Relaxed structures: F-43m SiC(110) on Fd-3m C(110)

2 cells of SiC(110) on 3 of C(110), with [001] along [1-1-2]; the film is strained by +0.2% and +0.2% in the plane and +0.1% along its normal. The learned potential PET-MAD placed the film on the substrate, for up to three pairs of terminations. DFT then relaxed up to 6 Å on each side of the interface, with the rest of the substrate held and the rest of the film rigid, and the same atoms of each slab alone.

The interface (90 C, 6 H and 24 Si atoms), relaxed in r2SCAN+rVV10:
120
Lattice="2.5165 3.5588 0 -5.0329 3.5588 0 0 0 46.08" pbc="T T F"
H -0.001 1.197 7.118
H -3.775 3.25 7.119
H -1.259 3.25 7.119
H 1.258 3.25 7.119
H -2.518 4.755 7.118
H -0.001 4.755 7.118
C -2.517 1.797 8.03
C 0 1.797 8.03
C -1.258 2.65 8.03
C 1.258 2.65 8.03
C -2.517 5.356 8.03
C -1.258 6.209 8.03
C 0 0.886 9.258
C -3.775 3.561 9.258
C -1.259 3.561 9.258
C 1.258 3.561 9.258
C -2.517 4.444 9.258
C 0 4.444 9.258
C 0 1.778 10.514
C -1.259 2.669 10.514
C 1.258 2.669 10.514
C -2.516 5.337 10.514
C 0 5.337 10.514
C -1.259 6.228 10.514
C 0 0.89 11.768
C -3.775 3.559 11.768
C -1.258 3.559 11.768
C 1.258 3.559 11.768
C -2.517 4.449 11.768
C 0 4.449 11.768
C -2.516 1.779 13.027
C 0 1.779 13.027
C -3.775 2.669 13.027
C -1.258 2.669 13.027
C 1.258 2.669 13.027
C -2.517 5.338 13.027
C 0 0.89 14.285
C -3.775 3.559 14.285
C -1.258 3.559 14.285
C 1.258 3.559 14.285
C -2.517 4.449 14.285
C 0 4.449 14.285
C -2.516 1.779 15.543
C 0 1.779 15.543
C -3.775 2.669 15.543
C -1.258 2.669 15.543
C 1.258 2.669 15.543
C -2.517 5.338 15.543
C 0 0.89 16.801
C -3.775 3.559 16.801
C -1.258 3.559 16.801
C 1.258 3.559 16.801
C -2.517 4.449 16.801
C 0 4.449 16.801
C 1.266 2.661 18.047
C -2.51 1.789 18.073
C 0.008 1.781 18.056
C -1.253 2.677 18.053
C -2.523 5.333 18.053
C -1.264 6.221 18.079
C 0.002 0.896 19.32
C -1.266 3.586 19.297
C 1.278 3.606 19.336
C -2.534 4.41 19.309
C 0.013 4.447 19.341
C -3.776 3.544 19.357
C 1.299 2.557 20.367
C 0.014 1.905 20.492
C -1.273 2.754 20.505
C -2.561 5.349 20.482
C -2.449 1.743 20.614
C -1.319 6.144 20.639
C -3.978 3.206 22.058
C 0.62 4.839 22.125
Si 0.034 1.2 22.175
Si -2.126 3.183 22.209
Si -2.288 5.771 23.547
C 0.815 2.192 23.591
Si 0.158 3.957 23.645
C -1.662 4.026 23.732
C -4.217 3.094 25.134
C -1.672 1.311 25.152
Si 0.209 1.311 25.154
Si -2.334 3.083 25.183
C 0.83 2.197 26.691
C -1.689 3.981 26.704
Si 0.204 3.976 26.694
Si -2.321 5.761 26.685
C -1.685 1.312 28.232
Si 0.202 1.312 28.232
C -4.202 3.092 28.232
Si -2.314 3.092 28.232
C 0.831 2.202 29.771
C -1.685 3.982 29.771
Si 0.202 3.982 29.771
Si -2.314 5.761 29.771
C -1.685 1.312 31.31
Si 0.202 1.312 31.31
C -4.202 3.092 31.31
Si -2.314 3.092 31.31
C 0.831 2.202 32.849
C -1.685 3.982 32.849
Si 0.202 3.982 32.849
Si -2.314 5.761 32.849
C -1.683 1.315 34.383
Si 0.204 1.314 34.387
C -4.199 3.094 34.383
Si -2.312 3.093 34.387
C 0.83 2.199 35.927
C -1.687 3.978 35.927
Si 0.201 3.979 35.9
Si -2.315 5.758 35.9
C -1.671 1.337 37.471
Si 0.201 1.314 37.508
C -4.188 3.116 37.471
Si -2.316 3.094 37.508
Si 0.07 3.8 38.739
Si -2.447 5.579 38.739
C 0.854 2.239 38.974
C -1.662 4.018 38.974

The strained slab of F-43m SiC(110) alone (24 C and 24 Si atoms), relaxed in r2SCAN+rVV10:
48
Lattice="2.5165 3.5588 0 -5.0329 3.5588 0 0 0 30.24" pbc="T T F"
C -1.665 1.304 6.672
C -4.181 3.084 6.672
Si 0.082 1.106 6.898
Si -2.434 2.885 6.898
Si 0.203 3.946 8.141
Si -2.314 5.725 8.141
C 0.846 2.187 8.18
C -1.67 3.966 8.181
C -1.691 1.267 9.732
Si 0.196 1.268 9.747
C -4.208 3.046 9.732
Si -2.32 3.047 9.747
C 0.832 2.167 11.273
C -1.685 3.946 11.273
Si 0.202 3.946 11.269
Si -2.314 5.725 11.269
C -1.687 1.274 12.811
Si 0.2 1.274 12.811
C -4.204 3.053 12.811
Si -2.316 3.053 12.811
C 0.829 2.164 14.35
C -1.687 3.943 14.35
Si 0.2 3.943 14.35
Si -2.316 5.722 14.35
C -1.687 1.274 15.889
Si 0.2 1.274 15.889
C -4.204 3.053 15.889
Si -2.316 3.053 15.889
C 0.829 2.164 17.428
C -1.687 3.943 17.428
Si 0.2 3.943 17.428
Si -2.316 5.722 17.428
C -1.685 1.276 18.962
Si 0.202 1.275 18.966
C -4.201 3.056 18.962
Si -2.314 3.055 18.966
C 0.828 2.16 20.506
C -1.689 3.94 20.506
Si 0.199 3.94 20.479
Si -2.317 5.719 20.479
C -1.673 1.298 22.05
Si 0.199 1.276 22.087
C -4.19 3.078 22.05
Si -2.318 3.055 22.087
Si 0.068 3.761 23.318
Si -2.449 5.541 23.318
C 0.852 2.2 23.554
C -1.664 3.98 23.554
